Relaxed structures from a DFT study of these cases:
- an O vacancy near the interface of amorphous HfO2 on amorphous InGaZn4O7
- an O vacancy with added NH near the interface of amorphous HfO2 on amorphous InGaZn4O7

They can include metastable forms and reference structures, such as a clean host or a free molecule. Learned potentials proposed many of the starting structures, and made any amorphous part.

A periodic cell (Ga11HHf40In11NO156Zn44, charge +2, net moment 2 μB), relaxed in r2SCAN:
264
Lattice="11 0 0 0 11 0 0 0 26.5684" pbc="T T T"
O 4.379 8.59 0.096
O 2.941 6.445 0.64
O 10.936 7.086 0.57
In 1.414 2.525 0.837
O 6.728 8.953 0.935
O 9.682 9.46 0.922
Zn 0.077 10.792 1.039
Zn 7.32 7.109 1.138
O 1.862 9.985 1.212
O 6.15 5.557 1.323
Zn 5.921 1.77 1.43
Zn 2.839 8.361 1.405
O 1.269 4.479 1.47
O 5.156 10.982 1.499
In 7.962 10.476 1.622
O 10.812 1.558 2.016
Zn 4.394 6.009 1.971
Zn 3.29 0.058 2.067
Zn 10.15 7.898 2.199
O 7.759 1.421 2.329
O 2.585 1.841 2.446
O 5.343 3.248 2.498
Zn 5.489 9.137 2.526
O 8.862 4.115 2.661
Zn 6.887 4.354 2.695
Ga 9.261 2.353 2.775
O 8.398 7.25 2.794
O 4.174 7.803 2.845
Zn 1.446 5.176 3.214
O 3.432 5.408 3.605
O 0.091 6.508 3.647
O 7.007 9.938 3.587
Zn 0.955 1.839 3.702
In 3.702 3.201 3.705
O 10.242 9.174 3.91
O 3.955 10.579 3.941
In 9.023 5.697 4.114
Zn 5.753 0.247 4.35
O 1.696 3.518 4.426
O 9.937 1.88 4.507
O 2.163 8.361 4.547
Zn 8.189 8.684 4.458
O 7.06 4.88 4.6
Ga 3.583 7.041 4.595
Zn 10.129 10.943 4.699
Ga 0.384 7.955 4.767
O 5.017 2.074 4.989
O 1.253 0.3 5.071
Ga 2.725 10.037 5.134
Zn 6.351 3.368 5.473
O 8.261 7.188 5.667
O 5.036 7.394 5.67
O 10.043 4.96 5.849
Zn 1.041 4.687 5.902
Zn 9.556 3.071 6.095
Zn 6.509 6.155 6.069
O 8.875 10.399 6.079
O 2.373 6.105 6.237
O 5.993 10.865 6.355
Ga 1.175 1.354 6.621
O 0.084 7.941 6.575
Zn 4.668 1.327 6.737
O 7.758 2.433 6.715
Zn 5.364 8.997 6.695
O 3.293 9.499 6.847
Ga 7.677 0.517 6.904
O 0.451 2.998 6.92
O 5.353 4.521 6.863
In 9.466 6.566 7.31
Zn 10.18 9.582 7.324
O 2.852 1.142 7.364
Zn 3.708 5.312 7.442
Zn 1.99 7.675 7.528
O 0.104 0.302 7.702
O 7.64 5.521 7.956
O 6.353 8.346 8.299
In 6.598 3.663 8.396
Ga 2.683 10.471 8.43
O 5.239 2.038 8.474
O 7.718 0.292 8.723
Zn 0.648 3.891 8.702
O 10.676 5.562 8.729
O 9.382 8.407 8.711
O 3.498 6.897 8.822
O 1.492 9.094 8.835
O 2.612 4.158 8.858
Zn 3.327 2.372 9.179
Ga 0.274 0.933 9.435
Zn 4.641 8.363 9.379
O 4.244 10.268 9.534
Zn 5.793 0.565 9.571
In 6.753 6.467 9.573
O 2.082 0.792 9.8
In 7.693 9.364 9.755
O 10.741 2.606 9.853
O 5.369 4.903 10.012
In 10.904 8.935 10.226
Zn 8.309 1.388 10.405
O 7.399 3.142 10.397
In 3.317 5.485 10.409
O 10.144 10.894 10.392
Ga 10.292 5.904 10.468
O 6.073 8.021 10.81
O 8.437 6.126 10.868
O 4.085 2.135 11.017
O 0.544 7.132 11.017
O 6.941 0.026 11.081
Zn 5.607 3.363 11.334
In 3.422 0.036 11.457
O 8.92 8.886 11.458
Zn 8.425 4.29 11.658
Zn 10.819 2.647 11.802
O 10.442 4.572 11.758
O 1.694 9.839 11.868
O 3.735 6.901 12.049
Zn 2.091 7.969 12.009
O 2.336 4.569 12.098
Zn 9.363 10.641 12.213
O 9.124 1.643 12.288
Zn 2.843 2.682 12.501
Zn 8.245 7.407 12.488
Ga 5.179 7.995 12.495
O 4.755 9.79 12.551
Zn 6.419 10.817 12.933
O 1.024 1.799 13.106
O 5.134 4.009 13.136
Zn 0.652 5.479 13.099
O 3.78 1.03 13.425
O 6.486 7.048 13.413
Zn 3.564 5.232 13.517
Zn 1.066 10.777 13.492
O 8.179 4.152 13.592
O 1.394 7.284 13.667
O 6.604 1.624 13.803
O 10.239 10.035 13.834
Ga 8.319 2.311 13.86
O 9.453 6.779 13.868
Zn 6.434 5.085 14.066
Zn 10.717 8.158 14.286
O 7.239 9.626 14.284
O 2.992 3.186 14.637
N 10.979 4.381 14.615
Zn 4.085 10.383 14.604
Hf 4.884 2.284 14.707
O 4.527 8.41 14.749
Hf 1.122 2.686 14.987
O 2.105 10.044 14.994
O 9.395 1.567 15.164
Hf 9.224 5.398 15.338
O 3.203 5.967 15.263
Hf 2.558 7.887 15.303
Hf 8.84 10.366 15.401
Hf 6.564 7.971 15.457
O 7.232 5.999 15.659
O 5.281 3.894 15.924
O 4.823 0.74 16.04
O 0.658 7.844 16.08
O 8.533 8.407 16.135
O 8.243 3.826 16.245
O 0.9 1.376 16.402
O 7.635 0.467 16.601
O 10.402 10.03 16.582
O 1.642 3.987 16.735
H 0.892 4.541 17.006
Hf 3.602 4.949 16.987
O 5.219 6.454 17.033
O 5.921 9.052 17.046
Hf 1.407 10.39 17.039
O 9.847 6.03 17.132
O 2.908 8.813 17.144
Hf 8.836 2.121 17.201
Hf 6.66 4.691 17.405
Hf 10.189 8.043 17.458
Hf 5.889 0.054 17.692
O 10.292 3.518 18.092
Hf 4.449 7.939 18.184
O 7.282 2.806 18.296
O 2.142 0.643 18.401
O 10.106 0.991 18.397
O 4.886 4.192 18.425
O 2.965 6.256 18.36
Hf 0.915 2.205 18.523
O 0.477 9.319 18.618
O 7.693 5.834 18.758
O 4.691 9.882 18.944
O 8.839 8.623 18.951
O 7.42 0.184 19.085
O 5.11 1.469 19.209
O 2.244 3.712 19.249
Hf 9.578 5.11 19.223
O 0.253 6.764 19.312
Hf 9.289 10.58 19.649
O 5.617 7.414 19.815
Hf 4.136 3.182 20.029
Hf 1.809 5.598 20.117
Hf 7.161 1.96 20.297
Hf 7.659 7.647 20.282
O 8.624 3.605 20.374
Hf 1.062 8.725 20.414
O 0.563 1.93 20.526
Hf 4.328 10.947 20.562
O 2.711 7.511 20.682
O 2.395 10.222 20.717
O 10.92 4.637 20.771
O 8.904 1.093 20.91
O 8.941 6.35 20.99
O 5.859 3.382 21.086
O 10.85 10.294 21.066
O 3.306 1.638 21.176
O 3.549 4.93 21.183
O 8.318 9.48 21.309
O 6.12 0.511 21.459
Hf 9.969 2.707 21.583
Hf 4.681 7.341 21.664
Hf 1.551 0.697 21.868
O 4.73 9.398 21.868
O 10.954 7.907 22.062
O 6.711 7.92 22.154
O 1.392 5.862 22.332
Hf 10.2 5.866 22.515
O 5.731 5.838 22.636
O 7.85 2.528 22.722
Hf 6.619 9.983 22.673
O 1.73 3.144 22.947
Hf 6.479 4.014 22.946
Hf 9.942 9.801 22.914
O 10.81 1.118 22.984
Hf 2.924 4.599 23.132
O 1.447 9.687 23.106
O 10.308 3.902 23.218
O 3.581 7.295 23.373
O 8.252 5.387 23.532
Hf 1.549 7.649 23.468
O 4.602 3.42 23.612
O 8.296 10.822 23.576
O 2.373 0.893 23.81
O 8.879 8.168 23.765
Hf 7.102 7.049 24.1
O 5.724 0.581 24.248
Hf 0.523 2.436 24.499
O 10.966 6.678 24.501
O 6.097 8.875 24.489
Hf 7.729 1.419 24.653
Hf 4.021 1.804 24.794
O 2.459 5.633 24.832
Zn 9.107 4.079 24.882
O 10.695 9.693 24.867
O 7.098 3.49 25.014
O 9.493 2.13 25.139
Hf 1.801 10.374 25.119
O 5.595 6.078 25.242
O 2.106 8.343 25.3
Hf 3.902 7.117 25.466
O 2.43 2.867 25.589
O 0 4.067 25.743
Hf 9.831 8.057 25.683
O 3.669 0.013 25.787
O 8.145 7.003 25.931
O 0.764 0.904 26.044
Hf 5.564 10.146 26.061
O 7.295 0.343 26.331
O 5.189 2.61 26.345
Zn 5.909 4.432 26.295
Hf 1.087 5.637 26.392

A periodic cell (Ga11HHf40In11NO156Zn44), relaxed in r2SCAN:
264
Lattice="11 0 0 0 11 0 0 0 26.5684" pbc="T T T"
O 4.375 8.59 0.125
O 2.932 6.45 0.649
O 10.939 7.091 0.562
In 1.47 2.509 0.816
O 6.757 8.951 0.911
O 9.699 9.476 0.901
Zn 0.126 10.779 1.045
Zn 7.322 7.092 1.114
O 6.158 5.532 1.317
Zn 5.894 1.772 1.408
Zn 2.836 8.348 1.425
O 1.843 9.951 1.448
O 1.279 4.462 1.456
O 5.158 10.959 1.521
In 7.971 10.496 1.587
O 10.85 1.566 2.013
Zn 4.41 6.007 1.956
Zn 3.308 0.044 2.124
Zn 10.16 7.915 2.18
O 7.789 1.425 2.324
O 2.618 1.85 2.45
Zn 5.517 9.131 2.499
O 5.406 3.214 2.578
O 8.896 4.116 2.662
Zn 6.921 4.351 2.686
Ga 9.293 2.351 2.762
O 8.414 7.244 2.78
O 4.215 7.792 2.859
Zn 1.464 5.165 3.197
O 3.444 5.408 3.6
O 0.114 6.502 3.643
O 7.03 9.94 3.574
Zn 0.981 1.835 3.694
In 3.729 3.202 3.715
O 10.253 9.168 3.907
O 3.98 10.583 3.989
In 9.044 5.699 4.107
Zn 5.782 0.244 4.353
O 1.716 3.515 4.428
Zn 8.201 8.674 4.429
O 9.958 1.879 4.505
O 7.092 4.878 4.61
Ga 3.614 7.04 4.587
O 2.187 8.352 4.564
Zn 10.138 10.941 4.693
Ga 0.402 7.952 4.757
O 5.023 2.059 5.02
O 1.264 0.295 5.08
Ga 2.736 10.032 5.151
Zn 6.359 3.362 5.453
O 8.278 7.195 5.658
O 5.051 7.38 5.688
O 10.055 4.961 5.847
Zn 1.053 4.686 5.901
Zn 9.566 3.07 6.088
Zn 6.531 6.144 6.076
O 8.899 10.409 6.088
O 2.381 6.096 6.249
O 6.016 10.852 6.363
Ga 1.18 1.354 6.627
O 0.095 7.942 6.566
O 7.771 2.43 6.718
Zn 5.376 8.99 6.705
Zn 4.678 1.302 6.752
Ga 7.693 0.515 6.916
O 0.462 3 6.921
O 5.355 4.508 6.859
O 3.31 9.493 6.861
In 9.475 6.575 7.307
Zn 10.203 9.584 7.334
O 2.855 1.133 7.373
Zn 3.717 5.306 7.454
Zn 2 7.67 7.531
O 0.102 0.317 7.712
O 7.638 5.529 7.943
O 6.358 8.345 8.311
In 6.597 3.659 8.392
Ga 2.689 10.469 8.44
O 5.242 2.027 8.483
O 7.721 0.29 8.734
Zn 0.655 3.892 8.71
O 10.68 5.563 8.715
O 9.393 8.412 8.713
O 3.501 6.897 8.828
O 1.48 9.105 8.813
O 2.621 4.152 8.859
Zn 3.336 2.37 9.194
Ga 0.277 0.942 9.448
Zn 4.646 8.359 9.404
O 4.241 10.263 9.545
Zn 5.788 0.567 9.603
In 6.754 6.465 9.575
O 2.085 0.789 9.813
In 7.699 9.359 9.768
O 10.746 2.613 9.859
O 5.369 4.899 10.002
In 10.919 8.951 10.243
Zn 8.308 1.389 10.411
O 7.396 3.143 10.383
In 3.316 5.488 10.425
O 10.142 10.9 10.396
Ga 10.304 5.914 10.459
O 6.076 8.01 10.82
O 8.443 6.139 10.853
O 4.1 2.12 11.026
O 0.56 7.14 10.981
O 6.944 0.019 11.092
Zn 5.61 3.375 11.351
In 3.405 0.017 11.479
O 8.928 8.885 11.464
Zn 8.431 4.298 11.641
O 10.434 4.579 11.726
Zn 10.809 2.664 11.83
O 1.674 9.807 11.859
O 3.735 6.9 12.046
Zn 2.081 7.933 12.029
O 2.32 4.566 12.069
Zn 9.357 10.647 12.223
O 9.111 1.644 12.281
Zn 2.811 2.662 12.465
Zn 8.26 7.402 12.502
Ga 5.171 7.985 12.518
O 4.755 9.776 12.533
Zn 6.398 10.817 12.947
O 1.032 1.749 13.055
O 5.141 4.029 13.14
Zn 0.586 5.415 13.18
O 3.777 0.988 13.437
O 6.501 7.06 13.42
Zn 1.053 10.767 13.492
O 8.136 4.149 13.553
Zn 3.492 5.15 13.579
O 1.386 7.255 13.68
O 6.577 1.636 13.788
O 10.228 10.009 13.831
Ga 8.302 2.322 13.855
O 9.474 6.74 13.858
Zn 6.445 5.104 14.053
Zn 10.709 8.138 14.294
O 7.217 9.618 14.282
O 2.98 3.217 14.493
Zn 4.08 10.371 14.634
Hf 4.857 2.297 14.688
N 10.966 4.305 14.67
O 4.508 8.393 14.734
Hf 1.093 2.714 14.943
O 2.086 10.037 14.996
O 9.337 1.507 15.139
Hf 9.314 5.303 15.305
O 3.167 5.949 15.32
Hf 2.541 7.873 15.316
Hf 8.809 10.357 15.389
Hf 6.559 7.925 15.486
O 7.237 5.964 15.655
O 4.811 0.76 16.04
O 5.224 3.872 15.961
O 0.642 7.84 16.086
O 8.505 8.392 16.134
O 8.236 3.784 16.206
O 0.823 1.384 16.372
O 7.623 0.448 16.618
O 10.368 10.015 16.575
O 1.769 3.838 16.818
H 1.036 4.48 16.796
O 5.234 6.495 17.016
O 5.909 9.078 17.034
Hf 1.365 10.415 17.023
Hf 3.624 4.969 17.055
O 2.896 8.823 17.143
Hf 8.845 2.102 17.188
O 9.816 6.031 17.151
Hf 6.686 4.682 17.382
Hf 10.167 8.03 17.456
Hf 5.882 0.084 17.696
O 10.278 3.518 18.085
Hf 4.455 7.976 18.177
O 2.145 0.677 18.348
O 7.299 2.802 18.289
O 10.119 0.986 18.384
O 2.991 6.294 18.409
Hf 0.936 2.253 18.467
O 4.924 4.234 18.466
O 0.461 9.33 18.614
O 7.673 5.82 18.752
O 8.819 8.632 18.944
O 4.691 9.906 18.944
O 7.411 0.197 19.099
O 5.109 1.496 19.215
Hf 9.577 5.131 19.197
O 2.259 3.744 19.302
O 0.26 6.779 19.315
Hf 9.288 10.594 19.628
O 5.602 7.435 19.822
Hf 4.154 3.211 20.055
Hf 1.797 5.613 20.155
Hf 7.17 1.979 20.324
Hf 7.645 7.672 20.29
O 8.63 3.62 20.371
Hf 1.051 8.748 20.418
O 0.569 1.95 20.489
Hf 4.328 10.965 20.566
O 2.385 10.261 20.676
O 10.911 4.656 20.768
O 2.676 7.525 20.752
O 8.923 1.105 20.895
O 8.943 6.377 20.954
O 5.866 3.407 21.102
O 10.835 10.302 21.053
O 3.318 1.661 21.176
O 3.55 4.955 21.23
O 8.308 9.491 21.309
O 6.115 0.521 21.467
Hf 9.987 2.724 21.558
Hf 4.67 7.334 21.679
Hf 1.551 0.736 21.843
O 4.715 9.409 21.863
O 10.936 7.911 22.062
O 6.697 7.937 22.163
O 1.379 5.848 22.352
Hf 10.166 5.874 22.506
O 7.816 2.516 22.684
O 5.722 5.853 22.661
Hf 6.59 10.001 22.696
O 1.665 3.123 22.884
Hf 9.907 9.834 22.892
O 10.802 1.106 22.962
Hf 6.495 4.032 22.981
O 1.474 9.678 23.049
O 10.267 3.903 23.218
Hf 2.884 4.551 23.153
O 3.587 7.334 23.393
Hf 1.549 7.648 23.449
O 8.253 5.452 23.464
O 4.588 3.421 23.621
O 8.272 10.847 23.571
O 2.377 0.908 23.779
O 8.851 8.212 23.78
Hf 7.091 7.051 24.103
O 5.701 0.571 24.255
Hf 0.475 2.435 24.49
O 10.955 6.695 24.495
O 6.068 8.876 24.503
Hf 7.73 1.472 24.645
O 2.448 5.652 24.828
O 10.704 9.705 24.827
Hf 4.041 1.824 24.854
Zn 9.094 4.113 24.916
O 7.138 3.541 24.988
Hf 1.797 10.389 25.025
O 9.508 2.07 25.135
O 5.586 6.088 25.265
O 2.099 8.369 25.29
O 2.357 2.915 25.512
Hf 3.899 7.131 25.47
O 10.952 4.09 25.74
Hf 9.835 8.072 25.661
O 3.634 10.992 25.793
O 8.168 6.984 25.922
O 0.803 0.882 26.055
Hf 5.544 10.158 26.062
O 7.256 0.385 26.332
Zn 5.872 4.37 26.278
O 5.039 2.59 26.395
Hf 1.072 5.631 26.381

A periodic cell (Ga11HHf40In11NO156Zn44, charge +2), relaxed in r2SCAN:
264
Lattice="11 0 0 0 11 0 0 0 26.5684" pbc="T T T"
O 4.416 8.554 0.018
O 2.954 6.385 0.584
O 10.95 7.077 0.595
In 1.473 2.524 0.834
O 6.749 8.969 0.912
O 9.696 9.469 0.939
Zn 7.3 7.111 1.13
Zn 0.101 10.79 1.072
O 1.874 9.964 1.231
O 6.156 5.538 1.302
Zn 2.851 8.333 1.289
Zn 5.856 1.787 1.431
O 1.232 4.472 1.443
O 5.151 10.961 1.511
In 7.955 10.513 1.585
Zn 4.381 5.946 1.923
O 10.826 1.566 2.014
Zn 3.293 0.033 2.088
Zn 10.147 7.88 2.214
O 7.748 1.435 2.322
O 2.594 1.827 2.462
Zn 5.507 9.154 2.486
O 5.343 3.249 2.575
O 8.86 4.108 2.666
Zn 6.888 4.345 2.689
Ga 9.261 2.345 2.763
O 8.385 7.23 2.798
O 4.202 7.796 2.759
Zn 1.427 5.156 3.195
O 3.406 5.427 3.597
O 7.014 9.936 3.586
Zn 0.944 1.823 3.702
In 3.693 3.193 3.739
O 0.068 6.47 3.675
O 10.231 9.136 3.935
O 3.95 10.536 3.963
In 9.003 5.669 4.12
Zn 5.745 0.211 4.372
O 1.681 3.505 4.431
Zn 8.158 8.627 4.409
O 9.918 1.849 4.501
Ga 3.643 7.102 4.465
O 2.161 8.318 4.546
O 7.045 4.856 4.617
Zn 10.09 10.913 4.694
Ga 0.378 7.913 4.789
O 4.999 2.033 5.024
O 1.237 0.27 5.064
Ga 2.702 10.006 5.138
Zn 6.335 3.336 5.476
O 8.216 7.172 5.679
O 5.005 7.38 5.664
Zn 0.968 4.633 5.917
O 9.98 4.91 5.866
Zn 9.505 3.016 6.091
Zn 6.475 6.125 6.069
O 8.884 10.427 6.132
O 2.244 6.022 6.35
O 5.974 10.809 6.393
Ga 1.161 1.303 6.621
O 0.043 7.913 6.591
Zn 5.325 8.951 6.748
Zn 4.659 1.279 6.762
O 7.717 2.405 6.752
Ga 7.642 0.493 6.946
O 0.39 2.916 6.929
O 5.343 4.5 6.882
O 3.24 9.458 6.856
In 9.415 6.527 7.309
Zn 10.127 9.53 7.343
O 2.84 1.107 7.371
Zn 3.666 5.246 7.377
Zn 1.935 7.588 7.561
O 0.225 0.153 7.742
O 7.604 5.517 8.04
In 6.566 3.657 8.444
O 6.326 8.315 8.38
Ga 2.599 10.413 8.406
O 5.223 2.01 8.503
Zn 0.634 3.825 8.702
O 10.671 5.519 8.691
O 7.691 0.254 8.766
O 3.546 6.865 8.809
O 9.362 8.355 8.757
O 2.601 4.081 8.854
O 1.526 8.965 8.935
Zn 3.325 2.311 9.162
Ga 0.225 0.879 9.448
Zn 4.609 8.351 9.453
O 4.197 10.244 9.518
Zn 5.768 0.534 9.608
In 6.689 6.482 9.655
O 2.044 0.775 9.8
O 10.665 2.546 9.829
In 7.685 9.331 9.827
O 5.375 4.858 10.09
In 3.345 5.474 10.342
In 10.886 8.86 10.271
Zn 8.265 1.354 10.427
Ga 10.207 5.828 10.399
O 10.109 10.823 10.401
O 7.331 3.091 10.459
O 8.39 6.096 10.899
O 6.008 8.09 10.933
O 4.116 1.972 11.073
O 0.484 7.012 11.092
O 6.906 10.973 11.121
In 3.335 10.959 11.37
Zn 5.569 3.329 11.466
O 8.936 8.81 11.517
Zn 8.373 4.245 11.678
O 10.377 4.502 11.693
Zn 10.742 2.593 11.809
O 1.639 9.782 11.811
O 2.4 4.581 11.967
Zn 2.143 7.957 11.967
O 3.783 6.937 12.067
Zn 2.717 2.713 12.235
Zn 9.345 10.593 12.241
O 9.05 1.576 12.305
Zn 8.321 7.313 12.569
Ga 5.176 8.075 12.685
O 4.63 10.011 12.741
Zn 0.506 5.734 12.844
O 0.995 1.68 12.96
Zn 6.438 10.859 12.992
O 5.034 4.029 13.248
Zn 3.516 5.354 13.432
O 6.571 7.019 13.472
Zn 1.055 10.705 13.468
O 8.204 4.11 13.622
O 1.47 7.375 13.661
O 6.497 1.673 13.821
O 9.726 6.561 13.816
O 10.256 9.964 13.832
O 3.315 1.724 13.859
Ga 8.261 2.26 13.885
O 0.975 4.301 14.116
Zn 6.455 5.043 14.175
O 7.262 9.635 14.297
Zn 10.755 8.136 14.372
O 4.592 8.31 14.646
Zn 4.164 10.305 14.779
Hf 4.881 2.402 14.907
Hf 1.551 2.468 14.892
O 2.172 10.042 14.952
O 9.333 1.475 15.146
O 3.209 5.88 15.278
Hf 2.599 7.795 15.334
Hf 9.335 5.28 15.39
Hf 8.878 10.342 15.415
N 0.345 4.262 15.45
Hf 6.65 7.895 15.523
O 7.436 5.995 15.712
O 3.115 3.199 15.938
O 5.545 4.044 15.91
O 4.916 0.675 16.01
H 0.908 4.902 16.02
O 0.723 7.718 16.108
O 8.613 8.356 16.099
O 8.32 3.752 16.219
O 0.915 1.361 16.35
O 10.488 9.952 16.543
O 7.709 0.405 16.68
Hf 3.773 4.848 17.01
O 5.363 6.538 16.96
O 5.983 9.082 17.016
Hf 1.479 10.383 17.016
O 3.025 8.867 17.064
Hf 8.932 2.088 17.224
O 9.841 6.013 17.174
Hf 6.847 4.727 17.478
Hf 10.263 8.023 17.504
Hf 5.976 0.062 17.732
O 10.373 3.457 18.006
O 3.046 6.325 18.239
Hf 4.538 7.955 18.158
O 2.245 0.633 18.325
O 10.213 0.919 18.367
O 7.454 2.883 18.375
Hf 0.993 2.177 18.49
O 5.097 4.286 18.455
O 0.619 9.281 18.59
O 2.469 3.773 18.687
O 7.791 5.909 18.832
O 8.896 8.672 18.953
O 4.785 9.876 18.952
O 5.133 1.477 19.128
O 7.496 0.292 19.159
Hf 9.746 5.096 19.208
O 0.287 6.796 19.257
Hf 9.332 10.64 19.697
O 5.68 7.434 19.795
Hf 4.218 3.154 19.947
Hf 1.909 5.619 19.903
Hf 7.742 7.61 20.259
O 0.774 1.838 20.441
O 8.816 3.694 20.444
O 0.29 4.41 20.371
Hf 1.137 8.74 20.418
Hf 7.302 2.05 20.453
Hf 4.396 10.981 20.543
O 2.781 7.474 20.63
O 2.478 10.216 20.714
O 9.098 1.219 20.932
O 5.869 3.458 21.031
O 9.131 6.391 20.958
O 10.933 10.304 21.049
O 3.351 4.71 21.096
O 3.386 1.661 21.166
O 8.394 9.521 21.337
O 6.185 0.527 21.424
Hf 10.3 2.833 21.504
Hf 4.712 7.426 21.645
Hf 1.643 0.67 21.921
O 4.792 9.454 21.866
O 6.777 7.916 22.137
O 0.015 7.999 22.101
O 1.299 5.879 22.311
O 5.59 5.853 22.528
Hf 6.678 9.997 22.641
O 7.595 2.475 22.664
Hf 10.016 6.13 22.747
O 1.457 3.032 22.784
Hf 9.992 9.868 22.892
O 10.834 1.05 22.953
Hf 6.376 4.066 22.994
Hf 2.693 4.484 23.029
O 10.189 4.095 23.089
O 1.565 9.706 23.129
O 3.616 7.452 23.372
O 8.11 5.458 23.47
Hf 1.593 7.641 23.477
O 4.469 3.446 23.582
O 8.31 10.799 23.608
O 8.998 8.019 23.702
O 2.364 0.943 23.864
Hf 7.088 7.096 24.134
O 5.693 0.61 24.252
Hf 0.459 2.348 24.536
O 6.17 8.935 24.461
Hf 7.676 1.468 24.597
O 0.004 6.707 24.593
O 2.432 5.66 24.717
Zn 9.075 4.066 24.838
O 10.712 9.697 24.849
Hf 4.04 1.861 24.871
O 9.49 2.075 25.046
O 7.115 3.527 24.976
Hf 1.842 10.362 25.135
O 5.617 6.049 25.192
O 2.091 8.323 25.346
Hf 3.914 7.067 25.414
O 2.327 2.956 25.508
O 10.937 4.089 25.666
Hf 9.868 8.09 25.726
O 3.668 0.015 25.813
O 8.155 7.076 25.931
Hf 5.566 10.172 26.038
O 0.787 0.892 26.077
O 7.264 0.393 26.315
Zn 5.906 4.364 26.292
Hf 1.072 5.618 26.333
O 5.017 2.619 26.418
